Relaxed point defects in Rb2ZnSe2 (Ibam)

Each is one defect in a periodic cell, named by the atoms that it adds and removes. Nearby atoms may have rearranged, and its site needn't be the most stable one. Unless it was free, the lattice is the bulk crystal's, which may come from another functional.

Se in place of one Zn atom (Rb20Se21Zn9, charge +2), relaxed in r2SCAN+rVV10:
50
Lattice="3.5519 -6.8148 9.7727 3.5519 6.8148 9.7727 -10.6557 -6.8148 3.2576" pbc="T T T"
Se 0.004 0.003 1.625
Rb -5.838 -4.815 3.25
Rb -2.433 -2.041 3.332
Zn 0.011 0.008 5.036
Se -4.842 -5.446 6.512
Rb -1.244 -4.846 6.501
Rb -4.769 -1.986 6.531
Se -1.295 -1.383 6.507
Se 1.322 1.384 6.519
Se -9.358 -8.188 6.56
Rb -8.2 -4.764 6.588
Zn -3.548 -6.822 8.142
Zn 0.001 -0.004 8.166
Rb 1.101 -4.769 9.696
Se 2.265 5.437 9.721
Se -4.839 -8.2 9.782
Se -2.254 -5.448 9.773
Rb -5.854 -4.848 9.786
Rb -2.328 -1.99 9.753
Se -5.804 -1.38 9.774
Se 1.311 -1.37 9.768
Se -1.29 1.371 9.762
Rb 2.367 1.927 9.776
Rb -8.241 -8.799 9.851
Zn -3.546 -6.814 11.404
Zn -0.006 -0.002 11.397
Rb -4.661 -2.044 12.949
Se -5.825 -12.233 12.987
Rb -5.884 -8.732 13.049
Se -2.248 -8.183 13.038
Se -4.848 -5.444 13.043
Rb -1.258 -4.812 13.031
Rb 2.338 -1.916 13.01
Se -1.296 -1.368 13.018
Se 1.304 1.373 13.016
Se 2.286 -5.416 13.071
Zn -3.534 -6.817 14.66
Zn -0.002 0.004 14.653
Rb 4.694 -1.986 16.203
Se -4.858 -8.182 16.289
Se -2.257 -5.441 16.294
Rb -5.911 -4.887 16.282
Rb -2.275 -1.998 16.283
Se 1.293 -1.383 16.275
Se 5.786 1.384 16.284
Rb 1.168 -4.82 16.361
Zn -3.556 -6.81 17.893
Rb -1.16 -4.819 19.468
Rb 2.282 -1.999 19.546
Zn -3.553 -6.808 21.021

Se in place of one Zn atom (Rb20Se21Zn9, charge +1, atomic moments summing to 0.6 μB), relaxed in r2SCAN+rVV10:
50
Lattice="3.5519 -6.8148 9.7727 3.5519 6.8148 9.7727 -10.6557 -6.8148 3.2576" pbc="T T T"
Se 0.002 0.003 1.622
Rb -5.931 -4.787 3.257
Rb -2.366 -1.959 3.286
Se 1.117 -1.569 3.43
Zn 0.018 -0.007 5.06
Se -4.869 -5.447 6.529
Rb -8.258 -4.863 6.548
Rb -1.26 -4.799 6.495
Rb -4.768 -1.999 6.491
Rb 2.381 -2.072 6.638
Se -1.365 -1.337 6.569
Se 1.407 1.293 6.592
Zn -3.547 -6.824 8.143
Zn -0.004 -0.021 8.197
Se 2.443 5.241 9.599
Rb 1.157 -4.865 9.738
Se -5.734 -1.336 9.713
Se -4.837 -8.184 9.785
Se -2.225 -5.446 9.754
Rb -5.838 -4.8 9.793
Rb -2.329 -2 9.795
Se 1.252 -1.418 9.833
Se -1.293 1.392 9.784
Rb 2.387 1.852 9.818
Zn -3.517 -6.796 11.388
Zn -0.044 0.018 11.432
Se -6.028 -12.05 12.842
Rb -5.908 -8.658 13.034
Se -2.197 -8.155 13.004
Se -4.797 -5.399 13.019
Rb -1.165 -4.786 13.025
Rb -4.732 -1.959 13
Rb 2.361 -1.842 13.025
Se 1.253 1.416 13.04
Se -1.35 -1.34 13.056
Se 2.48 -5.23 13.212
Zn -3.502 -6.799 14.628
Zn -0.023 0.016 14.671
Se -4.797 -8.231 16.231
Rb -5.934 -4.962 16.236
Rb 4.727 -2.071 16.159
Se 5.703 1.291 16.204
Se -2.248 -5.415 16.264
Rb -2.374 -1.973 16.312
Se 1.295 -1.37 16.276
Rb 1.181 -4.809 16.375
Zn -3.536 -6.823 17.854
Rb -1.171 -4.809 19.455
Rb 2.381 -1.976 19.517
Zn -3.568 -6.829 20.992

Rb in place of one Se atom (Rb21Se19Zn10, charge +1), relaxed in r2SCAN+rVV10:
50
Lattice="3.5519 -6.8148 9.7727 3.5519 6.8148 9.7727 -10.6557 -6.8148 3.2576" pbc="T T T"
Zn 0.187 0.099 1.234
Rb -2.279 -2.051 3.135
Zn 0.034 -0.06 4.708
Se -9.241 -8.107 6.317
Se -1.263 -1.472 6.347
Se 1.24 1.337 6.427
Se -4.818 -5.543 6.482
Rb -1.164 -4.947 6.528
Rb -8.237 -4.865 6.558
Rb -4.719 -2.087 6.551
Zn -0.026 -0.128 8.018
Zn -3.593 -6.919 8.167
Rb -8.322 -8.761 9.633
Se 1.209 -1.623 9.634
Rb 2.066 2.167 9.555
Rb 0.996 -5.043 9.729
Rb -2.346 -2.134 9.706
Se -1.275 1.199 9.729
Se 2.1 5.384 9.729
Se -4.935 -8.3 9.788
Se -2.347 -5.579 9.81
Rb -5.891 -4.87 9.797
Se -5.744 -1.369 9.905
Rb 3.664 -0.288 11.132
Zn 0.035 -0.203 11.335
Zn -3.638 -6.993 11.445
Rb -5.868 -9.903 12.66
Se 2.339 -5.532 12.812
Se -2.381 -8.438 13.048
Rb -1.18 -5.036 12.992
Rb -4.665 -2.097 12.995
Se -1.223 -1.526 13.017
Se 1.373 1.206 12.974
Rb -2.204 1.782 13.004
Se -4.709 -5.432 13.059
Rb 2.187 -2.323 13.288
Zn -3.522 -6.961 14.68
Zn 0.051 -0.126 14.671
Rb 1.26 -4.952 16.177
Se -2.184 -5.586 16.271
Rb -2.289 -2.108 16.256
Rb 4.817 -1.912 16.342
Se 1.294 -1.478 16.35
Se -4.799 -8.251 16.403
Rb -5.633 -4.644 16.483
Zn -3.456 -6.856 18.034
Rb -1.057 -4.946 19.363
Rb 2.261 -2.113 19.561
Se -4.605 -5.361 19.69
Zn -3.349 -6.717 21.499

Rb in place of one Se atom (Rb21Se19Zn10, charge +3), loosely relaxed in r2SCAN+rVV10:
50
Lattice="3.5519 -6.8148 9.7727 3.5519 6.8148 9.7727 -10.6557 -6.8148 3.2576" pbc="T T T"
Zn -0.207 -0.418 1.922
Rb -5.625 -4.791 3.221
Rb -2.534 -2.093 3.373
Zn 0.113 0.011 4.871
Se -1.243 -1.367 6.389
Se -9.144 -8.11 6.471
Se -4.825 -5.436 6.499
Rb -1.248 -4.857 6.51
Rb -4.73 -1.982 6.528
Se 1.347 1.347 6.533
Rb -8.125 -4.739 6.752
Zn 0.019 -0.061 8.11
Zn -3.638 -6.851 8.171
Rb -8.296 -8.794 9.73
Rb -2.28 -2.013 9.711
Se 1.229 -1.559 9.736
Se -1.217 1.344 9.728
Se -2.399 -5.442 9.78
Rb 0.827 -5.014 9.775
Rb -5.858 -4.807 9.832
Se -5.648 -1.332 9.767
Rb 2.312 1.993 9.764
Se 2.323 5.454 9.776
Se -4.92 -8.209 9.893
Zn 0.028 -0.061 11.367
Zn -3.581 -6.792 11.45
Se 2.468 -5.355 12.833
Rb -6.463 -11.38 12.928
Rb -4.668 -1.991 13.004
Se -1.317 -1.341 13.009
Se 1.359 1.31 13.001
Se -2.361 -8.221 13.072
Se -4.73 -5.266 13.103
Rb -1.205 -4.802 13.051
Rb 2.263 -1.97 13.054
Rb -6.119 -8.086 13.157
Zn -3.516 -6.77 14.709
Zn 0.007 -0.02 14.665
Rb 4.527 -2.08 16.138
Rb 1.275 -4.879 16.183
Se -4.881 -8.114 16.344
Se -2.201 -5.449 16.304
Rb -2.259 -2.022 16.279
Se 1.221 -1.421 16.333
Rb -5.876 -4.763 16.362
Se 5.952 1.421 16.455
Zn -3.497 -6.787 17.906
Rb -1.001 -4.783 19.289
Rb 2.25 -2.002 19.562
Zn -3.798 -7.266 20.853

Rb in place of one Se atom (Rb21Se19Zn10, charge -1), relaxed in r2SCAN+rVV10:
50
Lattice="3.5519 -6.8148 9.7727 3.5519 6.8148 9.7727 -10.6557 -6.8148 3.2576" pbc="T T T"
Rb -2.126 -1.874 3.203
Rb -5.843 -4.978 3.345
Zn -10.044 -6.258 4.837
Zn 0.06 -0.091 4.975
Rb -4.714 -2.069 6.371
Rb -1.283 -4.919 6.494
Rb 2.138 -2.446 6.534
Se -4.831 -5.572 6.555
Se -1.322 -1.461 6.61
Se -9.285 -8.311 6.734
Se 1.457 1.119 6.829
Rb -8.159 -4.869 7.041
Zn -3.539 -6.978 8.157
Zn -0.037 -0.21 8.292
Se -5.797 -1.513 9.497
Se -2.196 -5.597 9.724
Rb -5.692 -4.784 9.733
Se -4.856 -8.33 9.84
Rb -2.459 -2.149 9.844
Se 2.32 5.475 9.758
Rb 1.222 -5.121 9.876
Se -1.335 1.235 9.878
Se 1.045 -1.747 9.959
Rb 1.983 2.278 9.985
Zn -3.465 -6.906 11.387
Zn -0.079 -0.184 11.511
Rb -6.934 -7.238 12.13
Se -2.181 -8.325 12.938
Se -4.59 -5.267 12.928
Rb -1.09 -4.87 13.002
Rb -4.998 -1.819 12.978
Rb -5.43 -10.103 13.117
Rb 2.413 -2.035 13.127
Se -1.449 -1.459 13.122
Se 1.236 1.248 13.071
Se 2.304 -5.374 13.339
Zn -3.536 -6.915 14.509
Zn -0.036 -0.184 14.71
Se 5.482 1.128 15.934
Se -4.897 -8.321 15.988
Se -2.265 -5.574 16.145
Rb -5.915 -4.878 16.088
Rb -2.426 -2.12 16.326
Se 1.265 -1.551 16.32
Rb 1.214 -4.971 16.414
Rb 4.916 -2.096 16.358
Zn -3.632 -6.954 17.79
Rb -1.155 -5.003 19.185
Rb 2.437 -2.075 19.508
Zn -3.298 -6.268 21.255

Rb in place of one Se atom (Rb21Se19Zn10, charge -3, atomic moments summing to 1 μB), relaxed in r2SCAN+rVV10:
50
Lattice="3.5519 -6.8148 9.7727 3.5519 6.8148 9.7727 -10.6557 -6.8148 3.2576" pbc="T T T"
Rb -2.032 -1.888 3.185
Rb -5.578 -4.877 3.345
Zn 0.073 -0.124 5.01
Rb -4.706 -2.087 6.294
Se -4.787 -5.58 6.525
Rb -1.244 -4.941 6.486
Se -1.368 -1.5 6.622
Rb 2.189 -2.458 6.659
Se -9.223 -8.33 6.816
Se 1.469 1.065 6.861
Rb -8.159 -4.902 7.008
Zn -3.551 -6.99 8.152
Zn -0.087 -0.236 8.294
Se -5.851 -1.697 9.325
Se -2.263 -5.546 9.7
Rb -5.79 -4.918 9.74
Se 2.144 5.415 9.733
Se -4.87 -8.331 9.868
Rb 1.043 -5.155 9.933
Rb -2.577 -2.118 9.9
Se 0.875 -1.809 9.948
Se -1.368 1.249 9.879
Rb 1.952 2.254 9.934
Zn -3.472 -6.878 11.373
Zn -0.109 -0.215 11.492
Rb -6.91 -7.42 12.532
Se -2.051 -8.198 12.905
Se -4.59 -5.22 12.895
Rb -4.963 -10.106 12.954
Rb -1.09 -4.821 12.992
Rb 2.436 -2.162 13.021
Rb -5.147 -1.718 13.038
Se 1.34 1.152 13.028
Se -1.457 -1.455 13.149
Se 2.228 -5.426 13.456
Zn -6.551 -12.594 14.371
Zn -3.507 -6.866 14.47
Zn 0.018 -0.224 14.693
Se -4.915 -8.292 15.869
Se 5.519 1.135 15.876
Se -2.237 -5.565 16.127
Rb -5.871 -4.838 16.068
Rb -2.412 -2.117 16.335
Rb 4.93 -2.095 16.344
Se 1.309 -1.564 16.31
Rb 1.196 -4.975 16.479
Zn -3.655 -7.009 17.743
Rb -1.252 -5.122 19.226
Rb 2.369 -2.085 19.497
Zn -3.293 -5.912 21.568

Rb in place of one Se atom (Rb21Se19Zn10, charge +2, atomic moments summing to 0.4 μB), loosely relaxed in r2SCAN+rVV10:
50
Lattice="3.5519 -6.8148 9.7727 3.5519 6.8148 9.7727 -10.6557 -6.8148 3.2576" pbc="T T T"
Zn -0.011 -0.154 1.546
Rb -2.406 -2.1 3.221
Zn 0.03 -0.064 4.782
Se -9.213 -8.121 6.377
Se -1.253 -1.477 6.374
Se 1.253 1.347 6.435
Se -4.812 -5.52 6.47
Rb -1.167 -4.936 6.52
Rb -4.715 -2.084 6.533
Rb -8.226 -4.871 6.555
Zn -0.011 -0.115 8.036
Zn -3.57 -6.88 8.138
Se 1.225 -1.598 9.648
Rb 2.122 2.135 9.556
Rb -8.292 -8.755 9.673
Se -4.891 -8.28 9.747
Rb 1.035 -4.991 9.729
Rb -2.3 -2.126 9.707
Se -1.244 1.234 9.728
Se 2.209 5.431 9.715
Se -2.317 -5.559 9.796
Rb -5.879 -4.889 9.781
Se -5.7 -1.403 9.854
Rb 3.668 -0.276 11.229
Zn 0.047 -0.164 11.342
Zn -3.621 -6.952 11.419
Rb -5.756 -9.749 12.663
Se 2.265 -5.591 12.869
Se -2.368 -8.4 13.03
Rb -1.241 -4.997 12.999
Rb -4.653 -2.086 12.997
Se -1.239 -1.492 13.005
Se 1.364 1.245 12.99
Rb -2.165 1.824 12.996
Se -4.758 -5.456 13.05
Rb 2.107 -2.35 13.246
Zn -3.529 -6.955 14.672
Zn 0.043 -0.105 14.665
Rb 1.248 -4.956 16.216
Rb -2.25 -2.098 16.246
Se -2.186 -5.576 16.256
Rb 4.74 -1.964 16.272
Se 1.297 -1.469 16.33
Se -4.772 -8.278 16.407
Rb -5.627 -4.662 16.477
Zn -3.438 -6.869 17.978
Rb -1.041 -4.937 19.342
Rb 2.261 -2.083 19.549
Se -4.614 -5.378 19.658
Zn -3.497 -6.914 21.202

Rb in place of one Se atom (Rb21Se19Zn10, charge -2, atomic moments summing to 0.6 μB), relaxed in r2SCAN+rVV10:
50
Lattice="3.5519 -6.8148 9.7727 3.5519 6.8148 9.7727 -10.6557 -6.8148 3.2576" pbc="T T T"
Zn 0.561 0.556 1.539
Rb -2.091 -1.891 3.193
Rb -5.619 -4.878 3.334
Zn 0.064 -0.096 4.988
Rb -4.731 -2.064 6.356
Se -4.825 -5.554 6.543
Rb -1.266 -4.918 6.491
Rb 2.199 -2.366 6.612
Se -1.365 -1.47 6.585
Se -9.251 -8.299 6.753
Se 1.441 1.105 6.839
Rb -8.196 -4.844 7.015
Zn -3.57 -6.971 8.18
Zn -0.093 -0.213 8.274
Se -5.861 -1.591 9.43
Se -2.183 -5.578 9.713
Se 2.27 5.432 9.748
Rb 1.265 -5.108 9.815
Rb -5.783 -4.868 9.77
Rb -2.537 -2.151 9.847
Se -4.899 -8.298 9.897
Se 0.91 -1.778 9.925
Se -1.392 1.252 9.872
Rb 1.925 2.26 9.927
Zn -3.461 -6.88 11.381
Zn -0.116 -0.203 11.479
Rb -6.868 -7.364 12.583
Se -2.119 -8.26 12.932
Se -4.537 -5.207 12.912
Rb -1.072 -4.824 12.974
Rb -5.013 -1.821 12.999
Se 1.298 1.195 13.029
Rb -5.167 -10.285 13.056
Rb 2.387 -2.098 13.07
Se -1.484 -1.417 13.138
Se 2.274 -5.405 13.356
Zn -3.509 -6.875 14.489
Zn -0.011 -0.182 14.707
Se -4.942 -8.27 15.908
Se 5.523 1.178 15.935
Se -2.243 -5.559 16.143
Rb -5.882 -4.831 16.087
Rb -2.407 -2.106 16.344
Rb 4.89 -2.069 16.336
Se 1.266 -1.549 16.317
Rb 1.207 -4.966 16.418
Zn -3.654 -6.949 17.763
Rb -1.228 -4.988 19.197
Rb 2.405 -2.058 19.502
Zn -3.254 -6.34 21.298

Zn in place of one Se atom (Rb20Se19Zn11, charge +2), relaxed in r2SCAN+rVV10:
50
Lattice="3.5519 -6.8148 9.7727 3.5519 6.8148 9.7727 -10.6557 -6.8148 3.2576" pbc="T T T"
Zn -0.164 -0.237 1.878
Rb -5.773 -4.792 3.244
Rb -2.457 -2.042 3.36
Zn 0.059 0.032 4.902
Se -9.234 -8.139 6.494
Se -4.834 -5.419 6.511
Rb -1.234 -4.824 6.515
Rb -4.737 -1.968 6.533
Se -1.258 -1.347 6.453
Se 1.335 1.393 6.512
Rb -8.211 -4.779 6.626
Zn -3.561 -6.811 8.148
Zn 0.011 0.016 8.127
Rb -2.278 -1.988 9.737
Se 1.291 -1.389 9.75
Se -1.278 1.384 9.747
Rb -8.273 -8.743 9.779
Se -4.851 -8.187 9.795
Se -2.278 -5.437 9.786
Rb -5.855 -4.831 9.799
Rb 1.045 -4.832 9.773
Se -5.7 -1.328 9.788
Rb 2.344 1.965 9.77
Se 2.348 5.502 9.772
Zn -3.55 -6.816 11.415
Zn 0 -0.001 11.381
Zn -6.025 -12.415 13.022
Se 2.351 -5.37 12.952
Rb -1.217 -4.81 13.039
Rb -4.692 -2.116 13.023
Rb 2.319 -1.921 13.009
Se -1.329 -1.335 13.014
Se 1.313 1.372 13.014
Rb -5.921 -8.689 13.061
Se -2.27 -8.194 13.052
Se -4.87 -5.472 13.059
Zn -3.534 -6.811 14.677
Zn -0.004 0.011 14.653
Rb 4.614 -2.034 16.187
Se -4.842 -8.159 16.341
Se -2.236 -5.426 16.285
Rb -5.9 -4.817 16.3
Rb 1.225 -4.827 16.258
Rb -2.272 -1.98 16.288
Se 1.276 -1.371 16.286
Se 5.88 1.431 16.358
Zn -3.513 -6.777 17.892
Rb -1.118 -4.78 19.424
Rb 2.316 -1.974 19.544
Zn -3.728 -7.058 20.918

Zn in place of one Se atom (Rb20Se19Zn11, charge -2), relaxed in r2SCAN+rVV10:
50
Lattice="3.5519 -6.8148 9.7727 3.5519 6.8148 9.7727 -10.6557 -6.8148 3.2576" pbc="T T T"
Zn 0.198 0.155 1.604
Rb -2.251 -1.971 3.23
Rb -5.802 -4.674 3.26
Zn -0.018 -0.024 4.919
Rb -4.765 -1.967 6.411
Se -4.837 -5.427 6.51
Rb -1.219 -4.827 6.483
Rb -8.324 -4.802 6.625
Rb 2.338 -2.081 6.613
Se -1.343 -1.406 6.58
Se 1.308 1.311 6.592
Se -9.35 -8.289 6.7
Zn -3.536 -6.81 8.123
Zn -0.02 -0.063 8.184
Se -5.822 -1.504 9.585
Se -2.182 -5.439 9.72
Se -4.825 -8.158 9.755
Rb 1.356 -5.035 9.784
Rb -5.912 -4.865 9.76
Rb -2.408 -2.011 9.809
Se 1.237 -1.478 9.833
Se -1.316 1.325 9.802
Rb 2.335 1.899 9.793
Se 2.151 5.231 9.763
Zn -3.492 -6.767 11.359
Zn -0.033 -0.044 11.431
Zn -5.692 -12.041 13.029
Rb -5.886 -8.641 12.996
Se -2.15 -8.06 12.991
Se -4.788 -5.355 12.965
Rb -1.194 -4.742 13.006
Rb 2.371 -2.034 13.041
Rb -4.944 -1.882 13.034
Se 1.307 1.327 13.03
Se -1.413 -1.323 13.056
Se 2.132 -5.447 13.217
Zn -3.525 -6.762 14.618
Zn -0.026 -0.008 14.652
Se 5.658 1.326 16.14
Se -4.859 -8.15 16.198
Rb -5.91 -4.84 16.2
Se -2.251 -5.406 16.252
Rb -2.393 -1.956 16.296
Rb 4.825 -2 16.3
Se 1.287 -1.39 16.265
Rb 1.206 -4.85 16.385
Zn -3.581 -6.822 17.896
Rb -1.229 -4.84 19.46
Rb 2.33 -2.022 19.526
Zn -3.36 -6.688 21.217

Zn in place of one Se atom (Rb20Se19Zn11, charge -4), relaxed in r2SCAN+rVV10:
50
Lattice="3.5519 -6.8148 9.7727 3.5519 6.8148 9.7727 -10.6557 -6.8148 3.2576" pbc="T T T"
Zn 0.164 0.421 1.489
Rb -2.208 -1.953 3.212
Rb -5.625 -4.673 3.254
Zn -0.026 -0.021 4.919
Rb -4.784 -1.956 6.406
Se -4.782 -5.426 6.495
Rb -1.265 -4.8 6.498
Rb -8.255 -4.87 6.593
Rb 2.327 -2.127 6.615
Se -1.37 -1.402 6.604
Se 1.324 1.317 6.578
Se -9.365 -8.285 6.719
Zn -3.539 -6.841 8.119
Zn -0.002 -0.068 8.181
Se -5.814 -1.503 9.562
Se -4.856 -8.192 9.739
Se -2.276 -5.414 9.749
Rb -5.891 -4.849 9.747
Rb 1.167 -4.986 9.785
Se 1.273 -1.476 9.809
Se -1.279 1.337 9.806
Rb 2.331 1.911 9.78
Se 2.076 5.251 9.751
Rb -2.438 -1.953 9.859
Zn -3.552 -6.806 11.373
Zn 0.016 -0.078 11.424
Zn -5.368 -12.103 13.018
Rb -5.871 -8.808 12.997
Se -2.137 -8.055 12.986
Se -4.842 -5.4 12.97
Rb -1.259 -4.752 13.023
Rb 2.415 -2.094 13.015
Rb -5.022 -1.856 13.031
Se 1.37 1.311 13.023
Se -1.309 -1.382 13.068
Se 2.03 -5.458 13.3
Zn -3.549 -6.786 14.616
Zn 0.045 -0.048 14.653
Se 5.548 1.306 16.072
Se -4.847 -8.196 16.184
Rb -5.893 -4.819 16.168
Rb -2.431 -1.922 16.248
Se -2.285 -5.391 16.254
Rb 4.866 -2.006 16.305
Se 1.354 -1.398 16.284
Rb 1.182 -4.841 16.443
Zn -3.612 -6.837 17.91
Rb -1.216 -4.888 19.475
Rb 2.29 -2.029 19.544
Zn -3.425 -6.434 21.342

Zn in place of one Se atom (Rb20Se19Zn11, charge +1, atomic moments summing to 0.5 μB), relaxed in r2SCAN+rVV10:
50
Lattice="3.5519 -6.8148 9.7727 3.5519 6.8148 9.7727 -10.6557 -6.8148 3.2576" pbc="T T T"
Zn 0.025 0.003 1.898
Rb -5.824 -4.787 3.26
Rb -2.35 -1.982 3.307
Zn 0.009 0.012 4.975
Se -4.845 -5.436 6.517
Rb -1.243 -4.818 6.502
Rb -4.739 -1.984 6.462
Se -1.304 -1.367 6.548
Se -9.318 -8.21 6.625
Rb 2.364 -1.984 6.565
Se 1.321 1.378 6.578
Rb -8.244 -4.809 6.68
Zn -3.551 -6.826 8.137
Zn 0.003 -0.01 8.179
Se -5.784 -1.417 9.666
Se -4.837 -8.213 9.769
Se -2.255 -5.441 9.76
Rb -5.871 -4.865 9.779
Rb 1.134 -4.849 9.775
Rb -2.333 -1.987 9.775
Se 1.306 -1.388 9.801
Se -1.284 1.386 9.79
Rb 2.333 2.026 9.79
Se 2.477 5.629 9.775
Zn -3.539 -6.822 11.377
Zn -0.001 -0.005 11.414
Zn -5.964 -12.455 13.024
Rb -5.904 -8.75 13.014
Se -2.234 -8.179 13.004
Se -4.865 -5.465 13.003
Rb -1.231 -4.798 13.024
Rb -4.769 -2.063 13.031
Rb 2.322 -1.961 13.038
Se -1.351 -1.336 13.034
Se 1.293 1.384 13.032
Se 2.229 -5.411 13.113
Zn -3.54 -6.817 14.627
Zn -0.009 0.005 14.661
Se -4.87 -8.199 16.235
Se -2.255 -5.438 16.241
Rb -5.92 -4.85 16.236
Rb 4.72 -1.995 16.234
Se 5.762 1.377 16.199
Rb 1.207 -4.825 16.327
Rb -2.327 -1.982 16.292
Se 1.295 -1.375 16.282
Zn -3.556 -6.825 17.827
Rb -1.149 -4.825 19.383
Rb 2.393 -1.956 19.531
Zn -3.54 -6.826 20.903

Zn in place of one Se atom (Rb20Se19Zn11, charge -1, atomic moments summing to 0.5 μB), relaxed in r2SCAN+rVV10:
50
Lattice="3.5519 -6.8148 9.7727 3.5519 6.8148 9.7727 -10.6557 -6.8148 3.2576" pbc="T T T"
Zn 0.184 0.161 1.76
Rb -2.264 -1.968 3.235
Rb -5.85 -4.729 3.263
Zn -0.018 -0.012 4.962
Rb -4.753 -1.972 6.418
Se -4.838 -5.432 6.515
Rb -1.225 -4.825 6.487
Rb 2.338 -2.066 6.602
Se -1.333 -1.392 6.594
Se 1.317 1.331 6.601
Se -9.373 -8.272 6.697
Rb -8.282 -4.801 6.675
Zn -3.539 -6.822 8.127
Zn -0.008 -0.041 8.197
Se -5.841 -1.484 9.595
Se -2.194 -5.444 9.726
Se -4.829 -8.181 9.759
Rb 1.312 -4.976 9.783
Rb -5.894 -4.868 9.769
Rb -2.398 -2.001 9.807
Se 1.272 -1.444 9.83
Se -1.297 1.362 9.808
Rb 2.326 1.982 9.798
Se 2.297 5.412 9.771
Zn -3.503 -6.784 11.357
Zn -0.019 -0.031 11.429
Zn -5.791 -12.23 13.022
Rb -5.879 -8.725 12.989
Se -2.178 -8.107 12.985
Se -4.821 -5.393 12.967
Rb -1.207 -4.759 13.007
Rb -4.922 -1.908 13.034
Se -1.403 -1.323 13.047
Se 1.296 1.352 13.034
Rb 2.352 -2.018 13.05
Se 2.151 -5.456 13.2
Zn -3.542 -6.785 14.608
Zn -0.023 -0.007 14.655
Se 5.675 1.313 16.136
Se -4.875 -8.181 16.185
Se -2.264 -5.423 16.237
Rb -5.917 -4.849 16.201
Rb -2.391 -1.961 16.293
Rb 4.807 -1.998 16.299
Se 1.291 -1.39 16.272
Rb 1.202 -4.843 16.372
Zn -3.586 -6.836 17.848
Rb -1.189 -4.835 19.409
Rb 2.407 -1.977 19.523
Zn -3.395 -6.692 21.058

Zn in place of one Se atom (Rb20Se19Zn11, charge -3, atomic moments summing to 0.4 μB), relaxed in r2SCAN+rVV10:
50
Lattice="3.5519 -6.8148 9.7727 3.5519 6.8148 9.7727 -10.6557 -6.8148 3.2576" pbc="T T T"
Zn 0.191 0.274 1.56
Rb -2.229 -1.961 3.217
Rb -5.748 -4.692 3.263
Zn -0.023 -0.027 4.924
Rb -4.772 -1.966 6.393
Se -4.802 -5.43 6.508
Rb -1.235 -4.815 6.49
Rb -8.298 -4.839 6.578
Rb 2.338 -2.125 6.641
Se -1.357 -1.404 6.601
Se 1.316 1.311 6.584
Se -9.358 -8.304 6.734
Zn -3.528 -6.82 8.125
Zn -0.018 -0.053 8.185
Se -5.821 -1.521 9.548
Se -4.832 -8.166 9.741
Se -2.215 -5.423 9.73
Se 2.108 5.219 9.746
Rb 1.299 -5.009 9.779
Rb -5.907 -4.857 9.754
Rb -2.427 -1.979 9.843
Se 1.233 -1.457 9.829
Se -1.309 1.333 9.805
Rb 2.343 1.897 9.786
Zn -3.514 -6.776 11.36
Zn -0.018 -0.043 11.434
Zn -5.591 -12.021 13.02
Rb -5.887 -8.691 12.987
Se -2.145 -8.052 12.982
Se -4.798 -5.364 12.963
Rb -1.213 -4.758 13.01
Rb 2.395 -2.074 13.014
Rb -4.954 -1.835 13.034
Se 1.335 1.322 13.034
Se -1.324 -1.375 13.068
Se 2.073 -5.454 13.289
Zn -3.533 -6.772 14.615
Zn 0.015 -0.029 14.66
Se 5.587 1.302 16.078
Se -4.849 -8.168 16.186
Se -2.264 -5.396 16.249
Rb -5.904 -4.83 16.171
Rb 4.848 -2.008 16.291
Rb -2.415 -1.934 16.276
Se 1.322 -1.396 16.283
Rb 1.186 -4.846 16.427
Zn -3.592 -6.83 17.896
Rb -1.244 -4.868 19.502
Rb 2.311 -2.031 19.538
Zn -3.392 -6.588 21.268

Zn in place of one Rb atom (Rb19Se20Zn11, charge +1), loosely relaxed in r2SCAN+rVV10:
50
Lattice="3.5519 -6.8148 9.7727 3.5519 6.8148 9.7727 -10.6557 -6.8148 3.2576" pbc="T T T"
Zn 0.019 0.025 1.633
Rb -5.961 -4.804 3.255
Rb -2.301 -1.967 3.32
Zn 0.075 -0.009 4.898
Rb -8.337 -4.788 6.422
Se -9.342 -8.2 6.494
Se -4.856 -5.453 6.455
Rb -4.708 -1.996 6.535
Se 1.372 1.402 6.506
Rb -1.197 -4.883 6.596
Se -1.158 -1.419 6.609
Zn -3.6 -6.806 8.14
Zn 0.065 0.101 8.083
Rb -8.254 -8.852 9.717
Se -4.902 -8.214 9.731
Rb -5.901 -4.831 9.681
Rb 1.315 -4.712 9.789
Rb -2.396 -1.946 9.777
Se -5.83 -1.381 9.762
Se 1.696 -1.255 9.793
Se -1.228 1.312 9.78
Rb 2.115 2.332 9.776
Se 2.14 5.598 9.784
Se -2.36 -5.425 9.856
Zn -3.597 -7.004 11.374
Zn 0.045 0.096 11.486
Se -1.197 -1.427 12.948
Se -5.804 -12.274 13.018
Se -2.216 -8.182 13.02
Se -5.167 -5.699 13.022
Rb -1.15 -4.918 13.002
Rb -4.772 -2.013 13.015
Zn -6.787 -7.305 13.091
Se 2.273 -5.469 13.091
Rb 2.385 -2.052 13.113
Se 1.37 1.383 13.059
Zn -3.57 -7.014 14.678
Zn 0.027 -0.012 14.653
Se -2.324 -5.46 16.194
Rb -2.331 -1.988 16.231
Se -4.918 -8.209 16.288
Rb 1.17 -4.859 16.297
Rb -5.876 -4.827 16.345
Rb 4.748 -1.949 16.281
Se 1.281 -1.38 16.315
Se 5.795 1.365 16.269
Zn -3.581 -6.827 17.892
Rb 2.309 -1.965 19.519
Rb -1.265 -4.805 19.574
Zn -3.558 -6.794 21.168
